Relaxed structures from a DFT study of Ni(Me-amd)2 adsorbed on Ni-terminated δ-Ni2Si(100) (axes b < a < c) precovered with 6.4 CH3 per nm²

They can include metastable forms and reference structures, such as a clean host or a free molecule. Learned potentials proposed many of the starting structures, and made any amorphous part.

A slab (C18H48N4Ni73Si36), relaxed in rev-vdW-DF2 with the first 48 atoms held:
179
Lattice="13.1821 0 0 -5.6624 11.904 0 0 0 25" pbc="T T F"
Ni -0.02 1.707 6
Ni 10.021 3.691 6
Ni 6.881 5.675 6
Ni 3.74 7.659 6
Ni 0.599 9.643 6
Ni -2.542 11.627 6
Ni 4.464 1.849 6.646
Ni 1.323 3.833 6.646
Ni -1.818 5.817 6.646
Ni 8.223 7.801 6.646
Ni 5.083 9.785 6.646
Ni 1.942 11.769 6.646
Si 8.826 1.8 6.872
Si 5.686 3.784 6.872
Si 2.545 5.768 6.872
Si -0.596 7.752 6.872
Si -3.737 9.736 6.872
Si 6.305 11.72 6.872
Si 2.235 1.8 7.232
Si -0.905 3.784 7.232
Si 9.136 5.768 7.232
Si 5.995 7.752 7.232
Si 2.854 9.736 7.232
Si -0.286 11.72 7.232
Ni 11.055 1.849 7.459
Ni 7.914 3.833 7.459
Ni 4.773 5.817 7.459
Ni 1.632 7.801 7.459
Ni -1.508 9.785 7.459
Ni -4.649 11.769 7.459
Ni 6.571 1.707 8.104
Ni 3.43 3.691 8.104
Ni 0.289 5.675 8.104
Ni -2.851 7.659 8.104
Ni 7.19 9.643 8.104
Ni 4.049 11.627 8.104
Ni 3.47 0.277 8.508
Ni 0.33 2.261 8.508
Ni 10.371 4.245 8.508
Ni 7.23 6.229 8.508
Ni 4.09 8.213 8.508
Ni 0.949 10.197 8.508
Ni 12.169 0.135 9.154
Ni 9.028 2.119 9.154
Ni 5.887 4.103 9.154
Ni 2.747 6.087 9.154
Ni -0.394 8.071 9.154
Ni -3.535 10.055 9.154
Si 7.785 0.174 9.29
Si 4.65 2.15 9.343
Si 1.522 4.132 9.304
Si -1.624 6.132 9.316
Si 8.422 8.113 9.445
Si 5.284 10.098 9.357
Si 11.235 2.15 9.724
Si 1.835 8.095 9.731
Si 1.182 0.155 9.794
Si 8.11 4.145 9.775
Si 4.978 6.125 9.774
Si -1.32 10.067 9.791
Ni -0.717 4.091 9.922
Ni 3.046 10.042 9.931
Ni 5.548 0.096 9.966
Ni 2.403 2.081 9.97
Ni 9.343 6.068 9.974
Ni 6.183 8.069 9.98
Ni 10.043 0.264 10.536
Ni 6.864 2.259 10.528
Ni 3.798 4.194 10.527
Ni 0.646 6.209 10.523
Ni -2.555 8.202 10.633
Ni 7.548 10.136 10.641
Ni -0.108 1.796 11.026
Ni 10.113 3.695 11.012
Ni 6.991 5.834 10.967
Ni 3.747 7.742 10.997
Ni 0.712 9.605 11.029
Ni -2.509 11.681 10.999
Ni 1.299 3.79 11.526
Ni -1.815 5.78 11.548
Ni 1.883 11.766 11.503
Ni 4.428 1.829 11.594
Ni 5.019 9.763 11.617
Ni 8.259 7.831 11.768
Si 8.764 1.763 11.977
Si 2.544 5.693 11.963
Si -0.555 7.687 11.991
Si 6.218 11.697 12.018
Si 5.633 3.7 12.121
Ni 7.896 3.849 12.155
Ni 4.811 5.809 12.157
Si -3.738 9.737 12.209
Ni -1.467 9.767 12.2
Ni -4.684 11.811 12.188
Si -0.928 3.737 12.327
Si 2.773 9.737 12.32
Si 2.259 1.86 12.368
Si 9.182 5.812 12.369
Si 6.044 7.818 12.365
Si -0.291 11.782 12.37
Ni 10.97 1.802 12.489
Ni 1.672 7.704 12.456
Ni 6.61 1.736 12.924
Ni 3.42 3.765 12.921
Ni 0.32 5.635 12.853
Ni 3.953 11.66 12.896
Ni -2.628 7.571 13.086
Ni 7.065 9.812 13.109
H 1.079 0.064 14.043
C 1.6 1.062 14.008
H 8.13 3.851 13.969
C 8.73 4.811 13.975
H 4.936 5.94 13.997
C 5.588 6.867 13.993
H -1.498 9.978 14.035
C -0.926 10.954 14.016
C -0.569 4.269 14.223
Ni 8.91 8.819 14.214
C 2.678 10.436 14.182
H 1.603 10.595 14.293
H 9.685 4.535 14.439
H 6.548 6.556 14.418
C 2.07 7.357 14.379
H -1.615 11.692 14.444
C 10.804 1.646 14.466
H 0.909 1.779 14.467
H 0.195 5.047 14.541
H 3.156 7.46 14.484
H 3.132 11.399 14.544
H 8.178 5.498 14.625
H 2.481 0.934 14.653
H -0.182 3.353 14.688
H -1.514 4.567 14.697
H 5.074 7.56 14.67
H -0.321 7.883 14.704
H -0.086 10.8 14.707
H 10.549 2.662 14.795
H 1.798 6.381 14.807
H 4.842 9.615 14.794
H 10.042 0.987 14.91
H 11.789 1.349 14.86
C 6.564 1.667 14.875
C 3.257 3.759 14.866
H 3.009 9.658 14.874
N -2.297 7.299 14.989
H 1.57 8.146 14.954
N 6.808 10.181 15.002
H 5.518 1.614 15.214
H 2.206 3.7 15.191
H 7.11 0.792 15.262
H 7.019 2.582 15.291
H 3.805 2.886 15.257
H 3.705 4.676 15.283
C -0.94 7.46 15.498
C 5.459 10.119 15.534
N 8.707 7.448 15.65
N -4.163 10.19 15.565
H 5.023 11.115 15.717
H -0.468 6.514 15.813
C -3.241 7.071 15.926
C 7.773 10.497 15.887
H -2.175 9.936 16.128
H 6.772 7.831 16.316
H -0.902 8.147 16.365
H 5.402 9.549 16.481
C -3.092 10.385 16.522
C 7.672 7.309 16.657
H -2.881 11.456 16.701
H 7.392 6.253 16.835
H 6.537 11.782 17.112
H -1.952 5.865 17.186
C -2.882 6.441 17.249
C 7.432 11.154 17.2
H -3.308 9.916 17.501
H -4.92 11.782 17.546
H 9.497 5.769 17.58
H 7.968 7.741 17.633
H -2.752 7.207 18.033
H 7.238 10.4 17.983

A slab (C18H48N4Ni73Si36, net moment 0.3 μB), relaxed in rev-vdW-DF2 with the first 48 atoms held:
179
Lattice="13.1821 0 0 -5.6624 11.904 0 0 0 25" pbc="T T F"
Ni -0.02 1.707 6
Ni 10.021 3.691 6
Ni 6.881 5.675 6
Ni 3.74 7.659 6
Ni 0.599 9.643 6
Ni -2.542 11.627 6
Ni 4.464 1.849 6.646
Ni 1.323 3.833 6.646
Ni -1.818 5.817 6.646
Ni 8.223 7.801 6.646
Ni 5.083 9.785 6.646
Ni 1.942 11.769 6.646
Si 8.826 1.8 6.872
Si 5.686 3.784 6.872
Si 2.545 5.768 6.872
Si -0.596 7.752 6.872
Si -3.737 9.736 6.872
Si 6.305 11.72 6.872
Si 2.235 1.8 7.232
Si -0.905 3.784 7.232
Si 9.136 5.768 7.232
Si 5.995 7.752 7.232
Si 2.854 9.736 7.232
Si -0.286 11.72 7.232
Ni 11.055 1.849 7.459
Ni 7.914 3.833 7.459
Ni 4.773 5.817 7.459
Ni 1.632 7.801 7.459
Ni -1.508 9.785 7.459
Ni -4.649 11.769 7.459
Ni 6.571 1.707 8.104
Ni 3.43 3.691 8.104
Ni 0.289 5.675 8.104
Ni -2.851 7.659 8.104
Ni 7.19 9.643 8.104
Ni 4.049 11.627 8.104
Ni 3.47 0.277 8.508
Ni 0.33 2.261 8.508
Ni 10.371 4.245 8.508
Ni 7.23 6.229 8.508
Ni 4.09 8.213 8.508
Ni 0.949 10.197 8.508
Ni 12.169 0.135 9.154
Ni 9.028 2.119 9.154
Ni 5.887 4.103 9.154
Ni 2.747 6.087 9.154
Ni -0.394 8.071 9.154
Ni -3.535 10.055 9.154
Si 7.784 0.171 9.29
Si 4.65 2.148 9.347
Si 1.525 4.131 9.298
Si -1.626 6.134 9.308
Si 5.282 10.097 9.358
Si 8.421 8.115 9.45
Si 11.231 2.144 9.75
Si 1.833 8.095 9.738
Si 1.183 0.152 9.793
Si 8.108 4.149 9.768
Si 4.978 6.128 9.772
Si -1.318 10.067 9.791
Ni -0.714 4.093 9.901
Ni 3.043 10.036 9.937
Ni 5.552 0.092 9.977
Ni 2.405 2.081 9.969
Ni 9.344 6.072 9.973
Ni 6.181 8.072 9.984
Ni 10.026 0.238 10.527
Ni 6.859 2.258 10.525
Ni 3.802 4.192 10.525
Ni 0.643 6.207 10.522
Ni -2.556 8.208 10.633
Ni 7.549 10.131 10.648
Ni -0.072 1.8 11.018
Ni 10.106 3.733 10.999
Ni 6.991 5.833 10.961
Ni 3.756 7.749 11.004
Ni 0.719 9.618 11.039
Ni -2.515 11.681 10.995
Ni 1.309 3.805 11.522
Ni -1.801 5.801 11.541
Ni 1.917 11.767 11.512
Ni 4.42 1.818 11.598
Ni 4.996 9.787 11.627
Ni 8.252 7.819 11.774
Si 8.764 1.781 11.936
Si 2.552 5.702 11.947
Si -0.55 7.702 11.994
Si 6.234 11.698 11.989
Si 5.627 3.688 12.112
Ni 7.886 3.854 12.153
Ni 4.816 5.801 12.15
Si -3.746 9.723 12.218
Ni -1.471 9.778 12.197
Ni -4.68 11.797 12.201
Si -0.906 3.769 12.289
Ni 10.996 1.843 12.38
Si 2.244 1.86 12.374
Si 9.197 5.803 12.374
Ni 1.677 7.712 12.439
Si 6.025 7.821 12.364
Si 2.784 9.775 12.363
Si -0.272 11.778 12.378
Ni 6.618 1.73 12.918
Ni 3.415 3.762 12.918
Ni 0.332 5.653 12.873
Ni 4.047 11.795 12.984
Ni -2.631 7.58 13.082
Ni 7.04 9.8 13.116
C 1.595 1.054 14.018
H 8.083 3.873 13.964
C 8.748 4.791 13.976
H 4.979 5.88 13.977
C 5.6 6.829 13.979
H -1.547 10.008 14.031
C -0.944 10.964 14.018
H 1.118 0.033 14.059
C -0.605 4.233 14.209
Ni 8.89 8.809 14.219
C 2.64 10.389 14.211
H 10.953 2.239 14.287
H 1.576 10.607 14.32
C 10.519 1.213 14.392
H 9.69 4.443 14.419
H 6.573 6.539 14.389
C 2.062 7.279 14.352
H 3.149 7.38 14.447
H -1.616 11.724 14.435
H 0.874 1.744 14.473
H 0.118 5.042 14.546
H 8.247 5.495 14.649
H 3.153 11.323 14.562
H 2.477 0.963 14.669
H -0.185 3.329 14.67
H -1.564 4.496 14.675
H 5.07 7.491 14.675
H -0.343 8.031 14.712
H -0.118 10.788 14.72
H 1.802 6.295 14.773
H 4.781 9.499 14.764
H 11.271 0.624 14.932
C 6.579 1.647 14.868
C 3.255 3.746 14.863
H 1.566 8.056 14.945
H 2.931 9.604 14.914
H 9.614 1.377 14.999
N -2.285 7.338 14.986
N 6.73 10.109 15.016
H 5.534 1.62 15.213
H 2.205 3.689 15.191
H 7.105 0.761 15.256
H 7.057 2.552 15.282
H 3.802 2.872 15.251
H 3.707 4.661 15.279
C -0.93 7.532 15.487
C 5.393 9.929 15.554
N -4.24 10.179 15.578
H -0.411 6.59 15.736
N 8.719 7.421 15.658
C -3.218 7.079 15.927
C 7.686 10.429 15.911
H 4.914 10.869 15.874
H -2.237 10.003 16.118
H 6.77 7.708 16.33
H -0.911 8.167 16.393
H 5.375 9.242 16.422
C -3.17 10.404 16.528
C 7.695 7.23 16.667
H -3.005 11.48 16.726
H 7.465 6.161 16.841
H -1.875 5.924 17.179
C -2.834 6.451 17.244
C 7.324 11.022 17.248
H 6.403 11.615 17.189
H -3.354 9.907 17.5
H 9.578 5.734 17.559
H 7.971 7.672 17.644
H -5.053 11.671 17.615
H -2.75 7.21 18.041
H 7.163 10.232 18.002

A slab (C18H48N4Ni73Si36), relaxed in rev-vdW-DF2 with the first 48 atoms held:
179
Lattice="13.1821 0 0 -5.6624 11.904 0 0 0 25" pbc="T T F"
Ni -0.02 1.707 6
Ni 10.021 3.691 6
Ni 6.881 5.675 6
Ni 3.74 7.659 6
Ni 0.599 9.643 6
Ni -2.542 11.627 6
Ni 4.464 1.849 6.646
Ni 1.323 3.833 6.646
Ni -1.818 5.817 6.646
Ni 8.223 7.801 6.646
Ni 5.083 9.785 6.646
Ni 1.942 11.769 6.646
Si 8.826 1.8 6.872
Si 5.686 3.784 6.872
Si 2.545 5.768 6.872
Si -0.596 7.752 6.872
Si -3.737 9.736 6.872
Si 6.305 11.72 6.872
Si 2.235 1.8 7.232
Si -0.905 3.784 7.232
Si 9.136 5.768 7.232
Si 5.995 7.752 7.232
Si 2.854 9.736 7.232
Si -0.286 11.72 7.232
Ni 11.055 1.849 7.459
Ni 7.914 3.833 7.459
Ni 4.773 5.817 7.459
Ni 1.632 7.801 7.459
Ni -1.508 9.785 7.459
Ni -4.649 11.769 7.459
Ni 6.571 1.707 8.104
Ni 3.43 3.691 8.104
Ni 0.289 5.675 8.104
Ni -2.851 7.659 8.104
Ni 7.19 9.643 8.104
Ni 4.049 11.627 8.104
Ni 3.47 0.277 8.508
Ni 0.33 2.261 8.508
Ni 10.371 4.245 8.508
Ni 7.23 6.229 8.508
Ni 4.09 8.213 8.508
Ni 0.949 10.197 8.508
Ni 12.169 0.135 9.154
Ni 9.028 2.119 9.154
Ni 5.887 4.103 9.154
Ni 2.747 6.087 9.154
Ni -0.394 8.071 9.154
Ni -3.535 10.055 9.154
Si 7.789 0.171 9.317
Si 4.651 2.151 9.349
Si -1.637 6.128 9.312
Si 5.276 10.086 9.343
Si 1.539 4.146 9.411
Si 8.43 8.118 9.435
Si 11.25 2.145 9.743
Si 1.194 0.164 9.785
Si 8.101 4.156 9.766
Si 4.93 6.12 9.802
Si 1.841 8.059 9.751
Si -1.315 10.067 9.787
Ni -0.712 4.082 9.917
Ni 6.198 8.067 9.949
Ni 3.033 10.034 9.916
Ni 5.571 0.086 9.978
Ni 2.413 2.095 9.993
Ni 9.308 6.071 9.997
Ni 10.026 0.236 10.491
Ni 6.88 2.248 10.518
Ni 0.559 6.139 10.496
Ni 3.79 4.183 10.552
Ni -2.56 8.208 10.635
Ni 7.552 10.133 10.629
Ni -0.012 1.864 11.025
Ni 10.113 3.731 10.983
Ni 6.886 5.811 10.999
Ni 3.853 7.84 10.973
Ni 0.722 9.631 11.014
Ni -2.489 11.691 10.987
Ni -1.858 5.798 11.536
Ni 4.494 1.796 11.591
Ni 5.007 9.841 11.625
Ni 1.957 11.716 11.575
Ni 1.415 3.905 11.674
Ni 8.219 7.828 11.76
Si 8.797 1.784 11.89
Si -0.52 7.725 11.924
Si 6.275 11.735 11.922
Si 5.667 3.78 12.023
Ni 7.922 3.861 12.142
Ni 1.773 7.546 12.08
Ni 4.616 5.843 12.22
Si -3.741 9.716 12.208
Ni -1.468 9.784 12.198
Ni -4.657 11.804 12.166
Ni 11.034 1.858 12.343
Si -0.893 3.765 12.307
Si 5.974 7.836 12.332
Si 2.283 1.844 12.368
Si 9.166 5.853 12.403
Si 2.799 9.713 12.418
Si -0.22 11.757 12.377
Ni 0.212 5.707 12.846
Ni 6.682 1.728 12.906
Ni 4.099 11.806 12.896
Ni 3.563 3.619 12.96
Ni -2.58 7.595 13.093
Ni 7.049 9.817 13.088
Si 2.488 5.622 13.196
H 8.107 3.861 13.949
H 0.989 0.056 14.005
C 1.588 1.011 13.987
C 8.681 4.839 13.992
H 5.113 5.922 14.019
C 5.571 6.954 14.003
C -0.812 10.937 14.032
H -1.397 9.97 14.052
C -0.671 4.241 14.221
Ni 8.875 8.794 14.204
C 10.539 1.318 14.274
C 2.37 9.448 14.291
H 6.564 6.813 14.449
H 1.357 9.029 14.367
H 0.943 1.763 14.462
H 9.617 4.589 14.508
H -0.091 5.158 14.545
H -1.455 11.68 14.523
H 2.455 0.801 14.626
H 10.168 2.301 14.6
H 8.072 5.498 14.619
H -0.097 7.477 14.59
H 4.939 7.589 14.635
H 4.646 10.18 14.58
H 0.083 10.753 14.639
H 9.76 0.609 14.678
H -0.135 3.407 14.697
H -1.669 4.361 14.661
H 11.492 1.08 14.769
C 6.946 1.462 14.819
H 3.07 8.747 14.761
H 2.392 10.399 14.85
C 3.694 3.185 14.867
H 4.087 2.165 14.969
N -2.148 7.301 14.974
N 6.679 10.218 14.958
H 7.303 0.455 15.081
C 2.465 6.006 15.101
H 7.675 2.197 15.199
H 5.974 1.636 15.307
H 4.41 3.887 15.325
H 2.028 6.988 15.316
H 2.728 3.257 15.386
C 5.313 10.187 15.447
H 3.477 5.968 15.532
C -0.778 7.433 15.452
N -4.298 10.158 15.549
H 1.863 5.24 15.613
N 8.854 7.45 15.651
C -3.083 7.099 15.926
C 7.638 10.471 15.871
H -0.636 8.362 16.041
H 5.106 9.273 16.04
H -0.446 6.593 16.086
H -2.295 9.916 16.05
H 5.047 11.052 16.075
H 6.922 7.86 16.311
C -3.206 10.342 16.485
C 7.819 7.338 16.665
H -3.006 11.41 16.687
H 7.531 6.288 16.862
H 12.29 0.051 17.071
H -1.941 5.726 17.146
C 7.288 11.086 17.203
C -2.701 6.509 17.263
H -3.383 9.837 17.454
H 8.112 7.794 17.629
H -5 11.416 17.74
H 9.612 6.069 17.765
H 6.753 10.365 17.842
H -2.278 7.278 17.932

A slab (C18H48N4Ni73Si36), relaxed in rev-vdW-DF2 with the first 48 atoms held:
179
Lattice="13.1821 0 0 -5.6624 11.904 0 0 0 25" pbc="T T F"
Ni -0.02 1.707 6
Ni 10.021 3.691 6
Ni 6.881 5.675 6
Ni 3.74 7.659 6
Ni 0.599 9.643 6
Ni -2.542 11.627 6
Ni 4.464 1.849 6.646
Ni 1.323 3.833 6.646
Ni -1.818 5.817 6.646
Ni 8.223 7.801 6.646
Ni 5.083 9.785 6.646
Ni 1.942 11.769 6.646
Si 8.826 1.8 6.872
Si 5.686 3.784 6.872
Si 2.545 5.768 6.872
Si -0.596 7.752 6.872
Si -3.737 9.736 6.872
Si 6.305 11.72 6.872
Si 2.235 1.8 7.232
Si -0.905 3.784 7.232
Si 9.136 5.768 7.232
Si 5.995 7.752 7.232
Si 2.854 9.736 7.232
Si -0.286 11.72 7.232
Ni 11.055 1.849 7.459
Ni 7.914 3.833 7.459
Ni 4.773 5.817 7.459
Ni 1.632 7.801 7.459
Ni -1.508 9.785 7.459
Ni -4.649 11.769 7.459
Ni 6.571 1.707 8.104
Ni 3.43 3.691 8.104
Ni 0.289 5.675 8.104
Ni -2.851 7.659 8.104
Ni 7.19 9.643 8.104
Ni 4.049 11.627 8.104
Ni 3.47 0.277 8.508
Ni 0.33 2.261 8.508
Ni 10.371 4.245 8.508
Ni 7.23 6.229 8.508
Ni 4.09 8.213 8.508
Ni 0.949 10.197 8.508
Ni 12.169 0.135 9.154
Ni 9.028 2.119 9.154
Ni 5.887 4.103 9.154
Ni 2.747 6.087 9.154
Ni -0.394 8.071 9.154
Ni -3.535 10.055 9.154
Si 7.784 0.184 9.305
Si 4.648 2.156 9.338
Si 1.52 4.136 9.311
Si -1.627 6.133 9.317
Si 8.424 8.112 9.446
Si 5.292 10.097 9.352
Si 11.237 2.141 9.737
Si 1.833 8.099 9.732
Si 1.184 0.153 9.797
Si 8.115 4.141 9.776
Si 4.977 6.122 9.768
Si -1.33 10.071 9.787
Ni -0.715 4.096 9.925
Ni 3.046 10.049 9.879
Ni 5.547 0.104 9.953
Ni 2.405 2.086 9.963
Ni 9.337 6.063 9.984
Ni 6.183 8.063 9.984
Ni 6.877 2.255 10.526
Ni 3.778 4.211 10.534
Ni 0.664 6.234 10.544
Ni 10.024 0.251 10.566
Ni -2.558 8.202 10.638
Ni 7.56 10.126 10.646
Ni -0.074 1.8 11.017
Ni 10.123 3.687 11.02
Ni 6.972 5.81 10.973
Ni 3.746 7.733 10.976
Ni 0.686 9.626 11.002
Ni -2.504 11.689 11.003
Ni 1.297 3.805 11.535
Ni -1.816 5.789 11.547
Ni 1.852 11.789 11.535
Ni 4.421 1.852 11.592
Ni 5.02 9.769 11.605
Ni 8.253 7.813 11.767
Si 8.773 1.761 12.008
Si 2.518 5.724 12.03
Si -0.552 7.701 11.994
Si 6.218 11.684 11.998
Si 5.636 3.737 12.059
Ni 7.909 3.848 12.165
Ni 4.784 5.821 12.17
Si -3.75 9.719 12.235
Si 2.797 9.745 12.172
Ni -1.484 9.77 12.207
Ni -4.687 11.798 12.196
Si -0.934 3.74 12.327
Si -0.325 11.788 12.337
Si 2.25 1.857 12.358
Si 9.196 5.812 12.381
Si 6.037 7.806 12.365
Ni 10.988 1.775 12.454
Ni 1.684 7.782 12.501
Ni 6.565 1.82 12.94
Ni 3.406 3.772 12.928
Ni 0.306 5.659 12.852
Ni 3.797 11.613 13.003
Ni -2.627 7.578 13.104
Ni 7.032 9.79 13.11
H 1.103 0.038 14.048
C 1.69 1.002 14.005
H 8.096 3.881 13.993
C 8.758 4.796 13.982
H 4.902 5.921 13.995
C 5.565 6.841 13.986
H -1.383 9.932 14.03
C -0.744 10.87 14.005
C -0.544 4.28 14.213
Ni 8.86 8.79 14.225
C 11.111 1.492 14.413
H 9.713 4.46 14.409
H 6.522 6.519 14.411
C 2.138 7.795 14.435
H 0.163 5.122 14.522
H 0.197 10.59 14.494
H 1.696 11.813 14.533
H 2.618 0.787 14.552
H 1.094 1.735 14.565
H -0.222 7.527 14.64
H 3.199 8.041 14.556
C 2.712 11.435 14.644
H -1.298 11.597 14.614
H 12.169 1.62 14.677
H -0.071 3.4 14.666
H -1.496 4.503 14.714
H 8.268 5.512 14.652
H 5.05 7.536 14.658
H 4.629 9.768 14.669
H 10.807 0.513 14.797
C 6.387 2.232 14.845
H 10.492 2.267 14.892
C 3.18 3.798 14.865
H 1.952 6.825 14.921
H 1.536 8.573 14.927
H 6.045 3.259 15.038
N -2.258 7.263 14.996
N 6.657 10.084 14.993
H 2.679 10.424 15.068
H 2.12 3.798 15.16
H 8.913 0.207 15.327
H 5.664 1.532 15.296
H 7.378 2.082 15.305
H 3.671 2.901 15.274
H 3.662 4.695 15.289
C -0.893 7.392 15.489
C 5.306 9.945 15.509
N -4.319 10.157 15.57
N 8.745 7.422 15.661
C -3.197 7.062 15.942
C 7.604 10.403 15.899
H 4.953 10.842 16.041
H -0.541 6.51 16.053
H -2.303 10.008 16.059
H -0.78 8.271 16.155
H 5.214 9.097 16.217
H 6.79 7.759 16.286
C -3.233 10.384 16.503
C 7.702 7.286 16.662
H -3.086 11.457 16.72
H 7.457 6.228 16.876
H 6.513 11.835 17.081
H -2.059 5.682 17.158
C 7.219 11.005 17.226
C -2.82 6.466 17.276
H -3.381 9.857 17.465
H 7.964 7.77 17.622
H 9.492 6.028 17.776
H -5.089 11.385 17.763
H -2.395 7.233 17.946
H 6.72 10.26 17.867

A slab (C18H48N4Ni73Si36), relaxed in rev-vdW-DF2 with the first 48 atoms held:
179
Lattice="13.1821 0 0 -5.6624 11.904 0 0 0 25" pbc="T T F"
Ni -0.02 1.707 6
Ni 10.021 3.691 6
Ni 6.881 5.675 6
Ni 3.74 7.659 6
Ni 0.599 9.643 6
Ni -2.542 11.627 6
Ni 4.464 1.849 6.646
Ni 1.323 3.833 6.646
Ni -1.818 5.817 6.646
Ni 8.223 7.801 6.646
Ni 5.083 9.785 6.646
Ni 1.942 11.769 6.646
Si 8.826 1.8 6.872
Si 5.686 3.784 6.872
Si 2.545 5.768 6.872
Si -0.596 7.752 6.872
Si -3.737 9.736 6.872
Si 6.305 11.72 6.872
Si 2.235 1.8 7.232
Si -0.905 3.784 7.232
Si 9.136 5.768 7.232
Si 5.995 7.752 7.232
Si 2.854 9.736 7.232
Si -0.286 11.72 7.232
Ni 11.055 1.849 7.459
Ni 7.914 3.833 7.459
Ni 4.773 5.817 7.459
Ni 1.632 7.801 7.459
Ni -1.508 9.785 7.459
Ni -4.649 11.769 7.459
Ni 6.571 1.707 8.104
Ni 3.43 3.691 8.104
Ni 0.289 5.675 8.104
Ni -2.851 7.659 8.104
Ni 7.19 9.643 8.104
Ni 4.049 11.627 8.104
Ni 3.47 0.277 8.508
Ni 0.33 2.261 8.508
Ni 10.371 4.245 8.508
Ni 7.23 6.229 8.508
Ni 4.09 8.213 8.508
Ni 0.949 10.197 8.508
Ni 12.169 0.135 9.154
Ni 9.028 2.119 9.154
Ni 5.887 4.103 9.154
Ni 2.747 6.087 9.154
Ni -0.394 8.071 9.154
Ni -3.535 10.055 9.154
Si 7.801 0.172 9.318
Si 4.649 2.163 9.342
Si -1.624 6.125 9.328
Si 1.526 4.137 9.35
Si 8.415 8.1 9.351
Si 5.273 10.087 9.353
Si 11.244 2.155 9.74
Si -1.314 10.087 9.743
Si 1.206 0.175 9.783
Si 8.106 4.123 9.79
Si 4.961 6.115 9.784
Si 1.812 8.097 9.79
Ni 5.578 0.124 9.942
Ni 2.414 2.083 9.995
Ni -0.713 4.098 9.95
Ni 9.321 6.045 9.957
Ni 6.184 8.048 9.988
Ni 3.029 10.023 9.951
Ni 10.056 0.242 10.525
Ni -2.528 8.185 10.52
Ni 7.514 10.164 10.528
Ni 6.881 2.253 10.557
Ni 3.764 4.226 10.554
Ni 0.648 6.189 10.565
Ni -0.065 1.788 11.033
Ni 10.09 3.696 11.043
Ni 6.946 5.755 10.983
Ni 3.784 7.758 10.979
Ni 0.581 9.706 11.036
Ni -2.453 11.636 11.025
Ni 4.445 1.818 11.574
Ni 1.308 3.787 11.585
Ni -1.857 5.797 11.574
Ni 8.224 7.771 11.618
Ni 5.067 9.769 11.621
Ni 1.947 11.729 11.559
Si 8.792 1.761 11.972
Si -0.616 7.695 11.988
Si -3.763 9.7 11.977
Si 6.282 11.675 12.008
Si 5.632 3.718 12.102
Si 2.502 5.677 12.12
Ni 7.89 3.824 12.247
Ni 4.769 5.822 12.196
Ni 1.634 7.769 12.247
Ni -4.647 11.775 12.175
Si -0.931 3.75 12.348
Si -0.298 11.682 12.33
Si 2.269 1.832 12.402
Ni 11.024 1.807 12.435
Si 9.158 5.809 12.385
Si 6.026 7.793 12.406
Ni -1.531 9.743 12.4
Si 2.885 9.773 12.367
Ni 6.59 1.681 12.884
Ni 0.26 5.666 12.895
Ni -2.774 7.738 12.929
Ni 7.239 9.685 12.92
Ni 4.087 11.722 12.932
Ni 3.462 3.715 12.954
C 1.718 0.929 14.044
C 2.299 8.976 14.041
H -4.579 11.901 14.047
H 8.038 4.023 14.102
C 8.695 4.951 14.076
H 4.848 5.985 14.08
C 5.47 6.924 14.06
H 1.679 8.018 14.064
C 5.684 0.315 14.22
C 10.584 1.122 14.338
C -0.563 4.244 14.254
C -2.037 9.132 14.305
H 2.639 0.655 14.579
H 6.292 1.239 14.553
H 1.145 1.666 14.625
H 9.631 4.653 14.569
H 0.047 5.167 14.573
H 6.388 6.683 14.613
H 4.889 7.675 14.611
H 3.196 8.743 14.629
H 1.677 9.708 14.579
H 9.968 0.213 14.685
H 4.695 0.469 14.674
H -0.011 3.4 14.689
H 8.161 5.69 14.691
H -2.555 8.171 14.674
H -2.648 9.949 14.714
H 0.527 11.387 14.727
H 11.569 0.977 14.805
H 10.067 1.982 14.79
H -1.53 4.365 14.76
H -1.054 9.119 14.797
C 3.488 3.545 14.9
C 7.274 9.54 14.868
H 3.868 2.555 15.196
H 7.7 8.576 15.186
H 2.471 3.674 15.308
H 4.149 4.315 15.335
H 6.249 9.637 15.258
H 7.894 10.353 15.282
H 2.489 6.378 15.764
H -0.299 7.08 15.828
H 4.089 9.972 16.343
C 2.719 6.577 16.824
H 3.809 6.617 16.933
C -0.229 7.06 16.934
H 8.802 0.517 17.16
H 7.596 1.818 17.186
H 0.013 6.024 17.234
H 4.662 8.511 17.189
H -2.407 9.514 17.225
H -1.224 7.299 17.335
C 2.06 7.842 17.277
C 3.998 9.387 17.279
N -0.733 10.753 17.296
N 1.173 11.757 17.311
H 2.342 5.719 17.4
Ni 0.953 9.879 17.407
H -2.788 11.236 17.411
C 5.526 0.027 17.503
H 5.376 2.171 17.471
N 0.739 7.995 17.452
N 2.633 9.017 17.537
C 7.85 0.83 17.611
H 3.812 1.329 17.585
C -2.079 10.444 17.711
C 4.86 1.304 17.908
H 4.382 10.019 18.095
H 8.017 0.96 18.698
H -2.167 10.306 18.806
H 4.882 1.418 19.005
